Relaxed point defects in BiGeSbO6 (P312)

Each is one defect in a periodic cell, named by the atoms that it adds and removes. Nearby atoms may have rearranged, and its site needn't be the most stable one. Unless it was free, the lattice is the bulk crystal's, which may come from another functional.

O in place of one Ge atom (Bi8Ge7O49Sb8, charge +2), loosely relaxed in r2SCAN:
72
Lattice="0 0 -10.0328 -5.1385 -8.9001 0 -10.2769 0 0" pbc="T T T"
Bi -7.648 -4.416 -9.961
Bi -5.095 -0.035 -10.017
O -13.702 -6.036 -8.874
O -11.108 -7.191 -8.663
O -5.924 -4.414 -8.706
O -3.454 -2.81 -8.65
O -8.34 -0.048 -8.721
O -8.291 -8.857 -8.58
O -10.908 -4.466 -8.645
O -8.607 -2.761 -8.609
O -6.098 -1.599 -8.588
O -0.992 -1.618 -8.604
O -8.621 -6.023 -8.495
O -5.954 -7.313 -8.377
Sb -12.824 -7.37 -7.726
O -5.121 -6.522 -7.561
Sb -5.143 -3.066 -7.554
Ge -2.582 -1.466 -7.554
Ge -10.281 -5.898 -7.534
Sb -10.269 -2.935 -7.527
Ge -7.674 -1.449 -7.547
Sb -7.755 -7.386 -7.324
O -4.33 -7.378 -6.694
O -11.956 -6.004 -6.56
O -4.171 -1.602 -6.556
O -12.246 -8.847 -6.514
O -1.671 -2.781 -6.459
O -6.789 -2.745 -6.456
O -9.279 -1.587 -6.48
O -9.51 -7.246 -6.436
O -9.654 -4.48 -6.442
O -1.932 -0.094 -6.387
O -4.38 -4.403 -6.346
O -6.901 -6.201 -6.081
Bi -2.647 -4.411 -5.098
Bi -5.2 -0.063 -5.055
Bi -7.688 -4.468 -5.041
Bi -0.064 -0.062 -4.942
O -11.168 -7.231 -3.604
O -3.561 -6.079 -3.627
O -8.686 -6.044 -3.559
O -10.979 -4.486 -3.578
O -3.487 -2.792 -3.602
O -8.652 -2.73 -3.566
O -6.147 -1.678 -3.576
O -1.005 -1.608 -3.571
O -8.367 -0.057 -3.59
O -3.26 -0.035 -3.593
O -6.034 -7.289 -3.507
O -5.826 -4.543 -3.528
Sb -12.824 -7.419 -2.54
Sb -7.728 -7.412 -2.487
Ge -5.123 -5.97 -2.489
Ge -10.27 -5.94 -2.522
Sb -10.279 -2.966 -2.509
Sb -5.149 -3 -2.498
Ge -7.702 -1.484 -2.503
Ge -2.611 -1.468 -2.529
O -4.2 -7.264 -1.465
O -11.857 -6.049 -1.462
O -9.609 -4.493 -1.451
O -4.162 -1.647 -1.453
O -7.012 -0.051 -1.458
O -9.383 -7.225 -1.428
O -6.695 -6.101 -1.376
O -4.404 -4.516 -1.437
O -6.811 -2.798 -1.416
O -1.673 -2.773 -1.447
O -9.299 -1.615 -1.404
O -1.945 -0.072 -1.431
Bi -10.25 -0.072 -0.093
Bi -12.814 -4.449 -0.017

O in place of one Ge atom (Bi8Ge7O49Sb8, charge +4), loosely relaxed in r2SCAN:
72
Lattice="0 0 -10.0328 -5.1385 -8.9001 0 -10.2769 0 0" pbc="T T T"
Bi -12.823 -4.501 -10.021
Bi -7.655 -4.395 -9.985
O -13.669 -6.055 -8.906
O -10.963 -4.481 -8.663
O -5.934 -4.38 -8.676
O -3.2 -0.098 -8.692
O -8.337 -0.031 -8.657
O -3.42 -2.918 -8.649
O -8.593 -2.75 -8.623
O -6.085 -1.595 -8.562
O -0.97 -1.635 -8.612
O -11.129 -7.227 -8.526
O -8.676 -6.07 -8.54
O -6.049 -7.117 -8.45
Sb -12.897 -7.334 -7.618
Ge -2.541 -1.539 -7.579
Sb -7.876 -7.53 -7.515
Ge -10.3 -5.899 -7.496
Sb -5.135 -3.052 -7.517
Sb -10.248 -2.948 -7.549
Ge -7.664 -1.435 -7.526
O -5.562 -6.288 -7.419
O -4.12 -1.612 -6.575
O -12.233 -8.858 -6.458
O -6.593 -6.227 -6.477
O -11.938 -5.962 -6.481
O -9.614 -4.476 -6.482
O -9.259 -1.626 -6.464
O -1.918 -0.072 -6.489
O -14.488 -7.362 -6.441
O -9.41 -7.201 -6.377
O -1.645 -2.806 -6.449
O -6.776 -2.724 -6.418
O -4.369 -4.377 -6.274
Bi -2.629 -4.401 -5.071
Bi -5.173 -0.057 -5.016
Bi -10.234 -0.047 -5.012
Bi -7.722 -4.287 -4.911
O -11.165 -7.239 -3.569
O -6.044 -7.216 -3.594
O -8.68 -6.03 -3.57
O -3.539 -6.019 -3.62
O -10.994 -4.506 -3.591
O -8.64 -2.767 -3.572
O -3.465 -2.798 -3.573
O -6.132 -1.66 -3.559
O -8.36 -0.057 -3.597
O -3.251 -0.04 -3.592
O -5.816 -4.487 -3.489
O -1.014 -1.656 -3.527
Sb -12.838 -7.397 -2.548
Sb -7.704 -7.407 -2.51
Ge -5.135 -5.952 -2.507
Ge -10.247 -5.949 -2.516
Sb -10.321 -2.995 -2.487
Sb -5.118 -2.97 -2.456
Ge -7.69 -1.467 -2.5
Ge -2.595 -1.456 -2.506
O -4.22 -7.257 -1.504
O -9.596 -4.497 -1.466
O -1.886 -0.063 -1.458
O -9.368 -7.227 -1.44
O -6.683 -6.089 -1.397
O -11.87 -6.02 -1.427
O -4.367 -4.508 -1.386
O -6.802 -2.772 -1.405
O -1.7 -2.845 -1.363
O -9.296 -1.631 -1.435
O -4.15 -1.608 -1.43
O -7.069 -0.029 -1.44
Bi -10.175 -0.075 -0.105
Bi -5.19 -0.001 0.001

O in place of one Ge atom (Bi8Ge7O49Sb8, charge -2), loosely relaxed in r2SCAN:
72
Lattice="0 0 -10.0328 -5.1385 -8.9001 0 -10.2769 0 0" pbc="T T T"
Bi -2.68 -4.594 -9.972
Bi -5.075 -0.014 -9.967
O -13.617 -6.449 -9.086
O -5.581 -4.486 -8.764
O -6.211 -6.773 -8.657
O -8.342 -0.235 -8.695
O -8.214 -8.779 -8.603
O -11.142 -7.357 -8.579
O -11.014 -4.534 -8.618
O -8.605 -2.923 -8.616
O -3.432 -2.667 -8.591
O -6.068 -1.756 -8.627
O -11.19 -1.586 -8.617
O -8.759 -6.008 -8.481
O -5.471 -5.749 -7.966
Sb -12.96 -7.496 -7.629
Sb -10.293 -3.01 -7.561
Ge -7.656 -1.599 -7.583
Ge -2.505 -1.37 -7.561
Ge -10.39 -5.991 -7.521
Sb -5.007 -2.981 -7.434
Sb -7.727 -7.274 -7.336
O -7.019 -0.134 -6.561
O -6.947 -8.881 -6.473
O -14.5 -7.486 -6.497
O -11.994 -6.124 -6.55
O -6.746 -2.874 -6.501
O -1.649 -2.694 -6.483
O -9.212 -1.753 -6.478
O -4.116 -1.452 -6.497
O -9.499 -7.29 -6.426
O -9.782 -4.547 -6.419
O -4.32 -4.302 -6.267
O -7.01 -6.143 -6.003
Bi -15.29 -8.898 -5.117
Bi -2.559 -4.419 -5.081
Bi -5.233 -0.016 -5.057
Bi -7.803 -4.458 -5.014
O -6.043 -7.309 -3.603
O -11.147 -7.159 -3.576
O -3.552 -6.066 -3.622
O -5.883 -4.538 -3.588
O -3.526 -2.815 -3.592
O -3.297 -0.084 -3.572
O -8.249 -0.02 -3.602
O -8.67 -6.061 -3.516
O -10.825 -4.461 -3.503
O -6.16 -1.672 -3.547
O -1.051 -1.66 -3.548
O -8.667 -2.667 -3.449
Ge -5.156 -5.987 -2.593
Sb -7.704 -7.481 -2.528
Sb -12.8 -7.379 -2.528
Ge -10.236 -5.892 -2.466
Sb -5.176 -3.022 -2.511
Ge -2.605 -1.537 -2.5
Sb -10.307 -2.904 -2.418
Ge -7.7 -1.437 -2.444
O -4.226 -7.289 -1.549
O -6.69 -6.165 -1.457
O -4.517 -4.573 -1.486
O -9.344 -7.21 -1.399
O -11.834 -6.038 -1.43
O -6.828 -2.792 -1.395
O -1.69 -2.801 -1.388
O -4.17 -1.701 -1.431
O -1.941 -0.095 -1.423
O -6.993 -0.006 -1.412
O -9.588 -4.45 -1.336
O -9.322 -1.497 -1.337
Bi -15.35 -8.8 -0.005
Bi -7.742 -4.536 -0.033

O in place of one Ge atom (Bi8Ge7O49Sb8, charge -4), loosely relaxed in r2SCAN:
72
Lattice="0 0 -10.0328 -5.1385 -8.9001 0 -10.2769 0 0" pbc="T T T"
Bi -12.786 -4.494 -9.964
Bi -7.672 -4.307 -10.006
Bi -5.189 -0.033 -10.007
O -6.118 -7.462 -8.968
O -5.931 -4.345 -8.786
O -8.65 -6.077 -8.727
O -13.602 -5.963 -8.683
O -3.311 -0.136 -8.683
O -13.521 -8.851 -8.568
O -11.109 -7.249 -8.619
O -10.83 -4.484 -8.618
O -3.526 -2.858 -8.571
O -8.672 -2.633 -8.625
O -1.061 -1.716 -8.624
O -6.147 -1.582 -8.597
Sb -7.597 -7.472 -7.782
Ge -10.165 -5.936 -7.582
Ge -2.631 -1.54 -7.554
Sb -12.843 -7.289 -7.542
Sb -5.223 -3.08 -7.545
Sb -10.27 -2.942 -7.48
Ge -7.717 -1.394 -7.519
O -6.667 -6.052 -6.763
O -9.228 -7.245 -6.581
O -1.884 -0.075 -6.609
O -12.079 -8.899 -6.51
O -11.679 -6.054 -6.485
O -9.489 -4.482 -6.508
O -1.706 -2.842 -6.468
O -6.882 -2.729 -6.492
O -4.204 -1.573 -6.524
O -9.324 -1.527 -6.473
O -14.15 -7.117 -6.159
O -4.673 -4.248 -6.141
O -6.505 -6.602 -5.389
Bi -10.222 -8.857 -5.168
Bi -2.794 -4.598 -5.16
Bi -5.166 -8.532 -5.143
Bi -7.524 -4.549 -5.049
O -10.953 -4.524 -3.686
O -8.543 -2.843 -3.704
O -6.071 -1.631 -3.654
O -0.951 -1.589 -3.664
O -11.22 -7.22 -3.612
O -8.683 -6.095 -3.587
O -3.437 -2.797 -3.627
O -8.353 -0.038 -3.628
O -3.164 -0.025 -3.605
O -3.602 -6.069 -3.468
O -5.786 -4.528 -3.479
O -5.941 -7.332 -3.279
Sb -10.255 -2.986 -2.665
Ge -10.3 -5.923 -2.566
Ge -7.68 -1.511 -2.627
Ge -2.493 -1.478 -2.569
Sb -12.852 -7.444 -2.499
Sb -5.072 -2.957 -2.532
Sb -7.714 -7.411 -2.447
Ge -5.13 -5.929 -2.329
O -9.205 -1.726 -1.575
O -9.405 -7.241 -1.467
O -9.662 -4.502 -1.536
O -6.729 -2.731 -1.492
O -1.579 -2.731 -1.523
O -4.088 -1.622 -1.486
O -7.053 -0.088 -1.478
O -11.839 -6.115 -1.442
O -6.767 -6.009 -1.372
O -4.443 -4.463 -1.372
O -1.944 -0.059 -1.393
O -14.446 -7.227 -1.31
Bi -10.283 -0.092 -0.006

O in place of one Ge atom (Bi8Ge7O49Sb8, charge -6), relaxed in r2SCAN:
72
Lattice="0 0 -10.0328 -5.1385 -8.9001 0 -10.2769 0 0" pbc="T T T"
Bi -10.302 -8.894 -9.961
Bi -7.446 -4.71 -9.915
Bi -2.851 -4.623 -9.93
Bi -5.134 -8.328 -9.615
O -6.729 -6.82 -9.316
O -5.471 -4.365 -8.961
O -13.831 -6.486 -8.812
O -8.403 -8.882 -8.568
O -11.187 -7.234 -8.567
O -11.065 -4.428 -8.597
O -8.583 -2.828 -8.582
O -3.389 -2.74 -8.571
O -6.045 -1.687 -8.593
O -1.013 -1.526 -8.591
O -8.804 -5.94 -8.527
O -8.257 -0.137 -8.519
Sb -7.566 -7.299 -7.551
Sb -10.285 -2.886 -7.603
O -5.689 -8.103 -7.484
Ge -10.333 -5.867 -7.538
Sb -5.062 -3.157 -7.549
Ge -7.6 -1.559 -7.526
Ge -2.617 -1.397 -7.492
Sb -12.861 -7.461 -7.43
O -9.415 -7.122 -6.492
O -11.887 -5.991 -6.511
O -6.769 -2.947 -6.531
O -4.229 -1.693 -6.486
O -9.191 -1.647 -6.451
O -6.808 -0.137 -6.497
O -6.909 -5.936 -6.377
O -9.738 -4.403 -6.44
O -4.263 -4.428 -6.366
O -1.607 -2.607 -6.422
O -7.593 -8.891 -6.201
O -13.999 -7.372 -5.909
Bi -5.2 -8.783 -5.364
Bi -10.012 -8.852 -5.179
Bi -7.808 -4.499 -5.073
Bi -2.562 -4.351 -5.072
O -6.029 -7.188 -3.679
O -5.768 -4.397 -3.726
O -11.165 -7.197 -3.563
O -8.708 -6.17 -3.602
O -3.485 -5.953 -3.62
O -3.494 -2.703 -3.589
O -6.151 -1.513 -3.587
O -10.838 -4.489 -3.513
O -8.628 -2.732 -3.508
O -0.995 -1.695 -3.478
O -3.184 -0.082 -3.499
O -8.417 -0.013 -3.535
Ge -5.115 -5.847 -2.693
Sb -12.841 -7.383 -2.551
Sb -5.173 -2.863 -2.569
Sb -7.648 -7.445 -2.51
Ge -10.248 -5.921 -2.463
Ge -7.762 -1.436 -2.458
Sb -10.244 -2.96 -2.369
Ge -2.503 -1.503 -2.411
O -6.707 -5.927 -1.682
O -4.495 -4.431 -1.567
O -4.234 -7.062 -1.53
O -12.2 -8.88 -1.4
O -9.312 -7.225 -1.407
O -11.853 -6.074 -1.408
O -9.555 -4.539 -1.374
O -6.765 -2.721 -1.445
O -4.127 -1.615 -1.402
O -1.847 -0.014 -1.387
O -1.696 -2.86 -1.349
O -9.271 -1.605 -1.34

O in place of one Ge atom (Bi8Ge7O49Sb8, charge -1, atomic moments summing to 0.9 μB), loosely relaxed in r2SCAN:
72
Lattice="0 0 -10.0328 -5.1385 -8.9001 0 -10.2769 0 0" pbc="T T T"
Bi -2.622 -4.499 -10.014
Bi -5.099 -0.017 -9.986
O -13.697 -6.372 -8.954
O -6.196 -6.767 -8.718
O -5.594 -4.532 -8.733
O -8.333 -0.216 -8.68
O -8.2 -8.782 -8.616
O -11.214 -7.311 -8.604
O -11.015 -4.519 -8.616
O -8.61 -2.912 -8.618
O -3.431 -2.671 -8.592
O -6.064 -1.793 -8.628
O -11.188 -1.594 -8.617
O -8.781 -6.039 -8.523
O -5.364 -5.807 -8.087
Sb -12.952 -7.521 -7.556
Ge -7.649 -1.605 -7.581
Ge -2.494 -1.368 -7.559
Ge -10.4 -5.981 -7.527
Sb -10.286 -3.005 -7.546
Sb -7.75 -7.279 -7.354
Sb -4.991 -2.965 -7.401
O -6.95 -8.859 -6.476
O -14.507 -7.488 -6.461
O -11.98 -6.132 -6.515
O -6.737 -2.879 -6.49
O -1.642 -2.685 -6.474
O -9.199 -1.752 -6.471
O -4.096 -1.448 -6.487
O -6.994 -0.154 -6.546
O -9.5 -7.283 -6.437
O -9.769 -4.551 -6.427
O -4.305 -4.335 -6.3
O -6.949 -6.046 -6.168
Bi -2.562 -4.419 -5.071
Bi -10.167 -0.013 -5.094
Bi -7.79 -4.459 -5.022
Bi -5.214 -0.012 -5.023
O -6.041 -7.293 -3.609
O -11.162 -7.173 -3.565
O -3.552 -6.055 -3.599
O -5.872 -4.531 -3.584
O -3.533 -2.813 -3.576
O -3.284 -0.084 -3.575
O -8.274 -0.02 -3.582
O -8.676 -6.082 -3.536
O -10.838 -4.482 -3.502
O -8.669 -2.673 -3.461
O -6.159 -1.661 -3.548
O -1.061 -1.678 -3.54
Ge -5.158 -5.975 -2.577
Sb -7.698 -7.479 -2.53
Sb -12.813 -7.379 -2.513
Ge -10.24 -5.914 -2.474
Sb -5.185 -3.015 -2.502
Ge -2.614 -1.533 -2.5
Ge -7.702 -1.442 -2.454
Sb -10.307 -2.925 -2.436
O -4.228 -7.273 -1.512
O -6.703 -6.151 -1.461
O -4.524 -4.555 -1.457
O -9.348 -7.227 -1.406
O -11.835 -6.046 -1.41
O -6.841 -2.79 -1.398
O -1.687 -2.804 -1.381
O -4.177 -1.683 -1.422
O -1.929 -0.099 -1.43
O -7.005 -0.013 -1.403
O -9.595 -4.465 -1.341
O -9.326 -1.527 -1.34
Bi -7.784 -4.525 -0.054
Bi -15.354 -8.873 -0.026

O in place of one Ge atom (Bi8Ge7O49Sb8, charge -3, atomic moments summing to 0.9 μB), loosely relaxed in r2SCAN:
72
Lattice="0 0 -10.0328 -5.1385 -8.9001 0 -10.2769 0 0" pbc="T T T"
Bi -12.82 -4.549 -9.964
Bi -7.635 -4.334 -10.003
Bi -5.231 -0.018 -10.031
O -6.127 -7.436 -8.924
O -8.665 -6.073 -8.71
O -13.629 -6.026 -8.679
O -5.913 -4.362 -8.748
O -3.323 -0.178 -8.735
O -13.485 -8.884 -8.566
O -11.121 -7.247 -8.597
O -10.858 -4.493 -8.606
O -3.492 -2.879 -8.57
O -8.637 -2.671 -8.607
O -1.023 -1.682 -8.622
O -6.118 -1.604 -8.584
Sb -7.667 -7.524 -7.834
Ge -10.196 -5.938 -7.56
Ge -2.609 -1.548 -7.57
Sb -12.855 -7.317 -7.512
Sb -5.182 -3.089 -7.532
Sb -10.26 -2.951 -7.509
Ge -7.684 -1.415 -7.524
O -6.831 -5.979 -6.748
O -9.243 -7.259 -6.587
O -1.91 -0.051 -6.62
O -11.717 -6.061 -6.462
O -9.513 -4.476 -6.49
O -1.67 -2.802 -6.465
O -6.845 -2.73 -6.46
O -9.288 -1.567 -6.453
O -4.178 -1.586 -6.531
O -6.93 -0.023 -6.491
O -14.22 -7.264 -6.174
O -4.593 -4.284 -6.171
O -6.338 -6.465 -5.578
Bi -10.211 -8.879 -5.143
Bi -5.106 -8.746 -5.122
Bi -2.734 -4.501 -5.122
Bi -7.648 -4.333 -4.957
O -10.91 -4.526 -3.666
O -8.582 -2.796 -3.674
O -11.209 -7.228 -3.629
O -8.664 -6.094 -3.609
O -3.454 -2.767 -3.618
O -6.106 -1.623 -3.636
O -0.95 -1.636 -3.628
O -8.378 -0.041 -3.63
O -3.141 -0.037 -3.609
O -3.593 -6.031 -3.511
O -5.81 -4.477 -3.501
O -5.968 -7.271 -3.402
Ge -10.277 -5.941 -2.567
Sb -10.29 -3.011 -2.579
Ge -7.692 -1.483 -2.579
Sb -12.854 -7.411 -2.538
Sb -7.696 -7.414 -2.477
Sb -5.079 -2.932 -2.515
Ge -2.499 -1.477 -2.542
Ge -5.141 -5.91 -2.399
O -9.385 -7.259 -1.483
O -11.824 -6.128 -1.456
O -9.639 -4.527 -1.509
O -6.737 -2.711 -1.468
O -1.621 -2.747 -1.48
O -9.218 -1.731 -1.539
O -4.099 -1.594 -1.471
O -7.092 -0.055 -1.481
O -4.188 -7.206 -1.377
O -6.744 -6.029 -1.397
O -4.47 -4.461 -1.392
O -1.897 -0.047 -1.415
Bi -10.258 -0.036 -0.009

O in place of one Ge atom (Bi8Ge7O49Sb8, charge -5, atomic moments summing to 0.9 μB), loosely relaxed in r2SCAN:
72
Lattice="0 0 -10.0328 -5.1385 -8.9001 0 -10.2769 0 0" pbc="T T T"
Bi -10.271 -8.892 -9.944
Bi -7.431 -4.712 -9.901
Bi -2.876 -4.595 -9.934
Bi -5.093 -8.328 -9.689
O -6.67 -6.833 -9.237
O -5.438 -4.313 -8.994
O -13.841 -6.514 -8.888
O -11.184 -7.236 -8.57
O -11.081 -4.436 -8.576
O -8.578 -2.846 -8.58
O -3.371 -2.695 -8.579
O -6.034 -1.651 -8.568
O -8.25 -0.16 -8.561
O -8.376 -8.852 -8.54
O -8.801 -5.936 -8.503
O -0.982 -1.468 -8.542
Sb -10.284 -2.9 -7.596
Sb -12.882 -7.466 -7.494
Sb -7.573 -7.266 -7.513
Ge -10.342 -5.886 -7.515
Sb -5.039 -3.124 -7.55
Ge -7.606 -1.562 -7.524
Ge -2.606 -1.38 -7.477
O -5.531 -8.125 -7.406
O -9.411 -7.144 -6.467
O -11.923 -6.045 -6.493
O -6.75 -2.932 -6.531
O -4.209 -1.655 -6.466
O -6.902 -0.103 -6.461
O -6.873 -5.926 -6.358
O -9.769 -4.424 -6.419
O -4.233 -4.417 -6.403
O -1.595 -2.596 -6.405
O -9.18 -1.686 -6.436
O -7.471 -8.877 -6.21
O -14.24 -7.322 -6.109
Bi -0.075 -0.014 -5.219
Bi -10.102 -8.85 -5.145
Bi -7.806 -4.483 -5.081
Bi -2.56 -4.336 -5.086
O -6.045 -7.229 -3.687
O -3.503 -6.02 -3.684
O -5.778 -4.421 -3.736
O -11.153 -7.192 -3.567
O -8.706 -6.132 -3.588
O -3.493 -2.704 -3.593
O -6.154 -1.539 -3.591
O -8.396 -0.012 -3.569
O -10.854 -4.468 -3.496
O -8.646 -2.722 -3.505
O -1.002 -1.671 -3.471
O -3.214 -0.072 -3.509
Ge -5.116 -5.879 -2.721
Sb -12.83 -7.384 -2.558
Sb -5.172 -2.897 -2.573
Sb -7.668 -7.435 -2.513
Ge -10.251 -5.9 -2.454
Ge -7.754 -1.443 -2.461
Sb -10.25 -2.949 -2.353
Ge -2.531 -1.495 -2.41
O -6.684 -5.96 -1.663
O -4.238 -7.104 -1.56
O -4.462 -4.468 -1.605
O -6.774 -2.752 -1.454
O -12.183 -8.887 -1.421
O -9.321 -7.211 -1.402
O -11.87 -6.058 -1.422
O -9.557 -4.521 -1.357
O -4.148 -1.63 -1.404
O -1.872 -0.01 -1.389
O -1.701 -2.836 -1.345
O -9.274 -1.572 -1.347

Bi in place of one O atom (Bi9Ge8O47Sb8, charge +1), loosely relaxed in r2SCAN:
72
Lattice="0 0 -10.0328 -5.1385 -8.9001 0 -10.2769 0 0" pbc="T T T"
Bi -10.309 -8.886 -10.012
Bi -5.312 -5.672 -9.386
O -13.464 -5.975 -8.865
O -6.175 -7.65 -8.774
O -10.625 -4.464 -8.66
O -3.478 -2.909 -8.651
O -11.028 -7.186 -8.598
O -8.713 -2.54 -8.599
O -1.078 -1.76 -8.628
O -6.233 -1.412 -8.574
O -3.349 -0.147 -8.596
O -13.593 -8.774 -8.509
O -8.477 -6.028 -8.472
Sb -5.346 -3.012 -7.656
Sb -12.731 -7.28 -7.57
Ge -2.689 -1.622 -7.563
Sb -7.707 -7.582 -7.518
Ge -10.118 -5.906 -7.498
Ge -7.76 -1.303 -7.466
Sb -10.275 -2.923 -7.428
Ge -5.17 -5.868 -6.802
O -4.266 -1.725 -6.554
O -11.748 -5.924 -6.545
O -1.712 -2.883 -6.474
O -1.98 -0.238 -6.476
O -12.17 -8.807 -6.418
O -9.35 -7.268 -6.443
O -9.534 -4.435 -6.399
O -6.952 -2.632 -6.424
O -9.371 -1.505 -6.409
O -14.224 -7.075 -6.25
O -6.74 -6.485 -6.132
O -4.707 -4.327 -5.999
Bi -5.139 -0.057 -5.079
Bi -5.207 -8.837 -4.996
Bi -7.676 -4.384 -4.993
Bi -2.621 -4.444 -4.993
O -8.585 -2.81 -3.664
O -0.958 -1.563 -3.686
O -8.33 -8.873 -3.61
O -11.269 -7.28 -3.61
O -3.604 -6.105 -3.556
O -8.744 -6.016 -3.585
O -10.972 -4.514 -3.642
O -3.446 -2.711 -3.616
O -6.119 -1.62 -3.557
O -6.074 -7.168 -3.536
O -5.8 -4.447 -3.51
O -8.481 -0.094 -3.524
Sb -10.287 -2.964 -2.677
Ge -10.346 -5.998 -2.582
Ge -2.562 -1.389 -2.559
Sb -12.917 -7.44 -2.473
Sb -7.732 -7.343 -2.489
Ge -5.155 -5.896 -2.527
Sb -5.071 -2.939 -2.484
Ge -7.675 -1.496 -2.523
O -7.031 -8.892 -1.451
O -9.394 -7.189 -1.452
O -11.871 -6.1 -1.47
O -9.779 -4.488 -1.476
O -1.571 -2.622 -1.535
O -4.319 -7.193 -1.367
O -6.778 -5.956 -1.438
O -4.347 -4.471 -1.445
O -6.755 -2.771 -1.423
O -9.179 -1.894 -1.437
O -4.095 -1.592 -1.448
O -7.145 -0.066 -1.403
Bi -8.112 -4.105 -0.112
Bi -12.472 -4.295 -0.016
Bi -10.337 -0.287 -0.01

Bi in place of one O atom (Bi9Ge8O47Sb8, charge +3), relaxed in r2SCAN:
72
Lattice="0 0 -10.0328 -5.1385 -8.9001 0 -10.2769 0 0" pbc="T T T"
Bi -12.481 -4.328 -10.027
Bi -5.262 -5.657 -9.865
O -10.722 -4.394 -8.677
O -3.341 -2.82 -8.734
O -8.693 -2.585 -8.67
O -6.14 -1.533 -8.671
O -11.202 -7.081 -8.619
O -0.969 -1.6 -8.601
O -3.217 -0.014 -8.649
O -13.492 -8.862 -8.53
O -8.623 -6.015 -8.522
O -5.95 -7.213 -8.311
O -3.656 -6.025 -8.296
Sb -5.19 -3.117 -7.772
Ge -2.634 -1.501 -7.592
Sb -7.757 -7.444 -7.46
Ge -10.239 -5.885 -7.493
Sb -10.245 -2.88 -7.457
Ge -7.629 -1.418 -7.529
Sb -12.753 -7.4 -7.441
Ge -5.07 -6.146 -6.893
O -6.831 -2.809 -6.576
O -4.209 -1.789 -6.626
O -11.832 -5.962 -6.458
O -1.65 -2.739 -6.481
O -9.422 -7.223 -6.443
O -9.61 -4.44 -6.443
O -9.207 -1.594 -6.421
O -2.029 -0.104 -6.43
O -6.928 -0.037 -6.433
O -4.567 -4.53 -6.29
O -6.769 -6.163 -6.237
O -14.315 -7.379 -6.146
Bi -5.058 -0.121 -5.073
Bi -7.723 -4.331 -5.037
Bi -2.571 -4.344 -5.036
Bi -10.341 -0.153 -4.96
O -6.043 -7.231 -3.665
O -13.778 -6.082 -3.677
O -5.762 -4.427 -3.69
O -11.185 -7.338 -3.638
O -8.689 -6.039 -3.598
O -10.955 -4.547 -3.605
O -8.683 -2.737 -3.592
O -3.511 -2.688 -3.582
O -1.065 -1.679 -3.562
O -6.198 -1.604 -3.598
O -3.186 -0.023 -3.583
O -8.506 -0.067 -3.515
Ge -5.106 -5.901 -2.801
Ge -10.284 -6.035 -2.607
Sb -10.332 -3.007 -2.576
Sb -12.845 -7.431 -2.548
Sb -7.685 -7.394 -2.543
Sb -5.167 -2.91 -2.54
Ge -7.74 -1.479 -2.509
Ge -2.622 -1.429 -2.472
O -6.693 -5.964 -1.574
O -4.401 -4.474 -1.568
O -9.319 -7.195 -1.458
O -4.271 -7.108 -1.471
O -11.814 -6.131 -1.501
O -6.847 -2.814 -1.476
O -9.757 -4.502 -1.413
O -1.646 -2.74 -1.395
O -9.294 -1.787 -1.365
O -4.191 -1.587 -1.422
O -7.15 -0.061 -1.41
O -1.853 -0.022 -1.439
Bi -10.307 -8.846 -0.002
Bi -8.129 -4.193 -0.033
Bi -10.207 -0.269 -0.01

Bi in place of one O atom (Bi9Ge8O47Sb8, charge +5), loosely relaxed in r2SCAN:
72
Lattice="0 0 -10.0328 -5.1385 -8.9001 0 -10.2769 0 0" pbc="T T T"
Bi -5.274 -5.606 -9.97
Bi -12.477 -4.243 -10.03
Bi -10.249 -0.35 -10.022
O -11.122 -7.175 -8.667
O -10.744 -4.451 -8.683
O -6.187 -1.774 -8.651
O -8.582 -6.003 -8.586
O -8.767 -2.606 -8.64
O -1.077 -1.755 -8.632
O -8.359 -0.017 -8.581
O -3.201 -0.041 -8.624
O -5.913 -7.236 -8.493
O -3.614 -6.067 -8.46
O -3.559 -2.772 -8.534
Ge -10.197 -5.931 -7.554
Sb -12.708 -7.448 -7.537
Sb -7.698 -7.428 -7.534
Ge -7.726 -1.462 -7.527
Ge -2.586 -1.455 -7.505
Sb -10.303 -2.943 -7.424
Sb -5.129 -2.793 -7.363
Ge -5.019 -6.174 -7.082
O -4.604 -4.487 -6.558
O -9.319 -7.189 -6.464
O -11.78 -6.047 -6.511
O -6.884 -2.872 -6.52
O -6.924 -0.103 -6.506
O -1.846 -0.053 -6.501
O -6.682 -6.146 -6.377
O -9.628 -4.484 -6.446
O -1.694 -2.779 -6.421
O -9.271 -1.614 -6.419
O -4.115 -1.536 -6.347
O -14.254 -7.312 -6.231
Bi -10.268 -8.764 -4.954
Bi -12.767 -4.464 -4.994
Bi -7.802 -4.469 -5.004
Bi -10.283 -0.081 -4.963
O -5.749 -4.396 -3.794
O -6.138 -7.199 -3.677
O -13.838 -6.17 -3.627
O -10.971 -4.522 -3.611
O -8.619 -2.753 -3.619
O -3.424 -2.759 -3.611
O -1.007 -1.618 -3.598
O -6.145 -1.529 -3.601
O -3.228 -0.031 -3.586
O -11.287 -7.238 -3.508
O -8.771 -6.079 -3.537
O -8.525 -0.049 -3.392
Ge -5.185 -5.874 -2.868
Sb -10.284 -2.967 -2.623
Sb -5.122 -2.899 -2.62
Sb -7.736 -7.417 -2.501
Ge -10.34 -5.997 -2.496
Ge -7.683 -1.473 -2.496
Ge -2.582 -1.443 -2.524
Sb -12.915 -7.411 -2.392
O -4.41 -4.517 -1.654
O -6.721 -5.939 -1.57
O -6.769 -2.813 -1.514
O -4.125 -1.646 -1.454
O -9.38 -7.229 -1.396
O -11.902 -6.034 -1.39
O -9.789 -4.492 -1.426
O -1.579 -2.692 -1.431
O -1.871 -0.022 -1.445
O -4.386 -7.085 -1.316
O -9.208 -1.859 -1.342
O -7.123 -0.048 -1.338
Bi -8.154 -4.121 -0.073
Bi -5.11 -0.026 -0.03
